Relaxed surfaces of InHf2ZrS6 (Cm)

Miller indices refer to the conventional cell with roughly a = 6.2 Å, b = 3.6 Å, c = 20.9 Å, beta = 95.5°. A slab's termination, or an adsorbate's site, needn't be the most stable one. Unless it was free, the lattice is the bulk crystal's, which may come from another functional.

A (001) slab (2 Hf, 1 In, 6 S and 1 Zr atoms), relaxed in r2SCAN+rVV10 with the first 4 atoms held:
10
Lattice="3.6084 0 0 -1.8042 3.1249 0 0 0 32.7369" pbc="T T F"
S 1.81 1.038 13.495
Hf 0.006 2.08 14.922
S -1.798 3.121 16.413
In -1.798 3.122 19.366
S 0.004 2.081 7.496
Zr 1.808 1.039 8.966
S -1.8 3.123 10.446
S -1.79 3.117 22.324
Hf 1.818 1.034 23.815
S 0.014 2.075 25.246
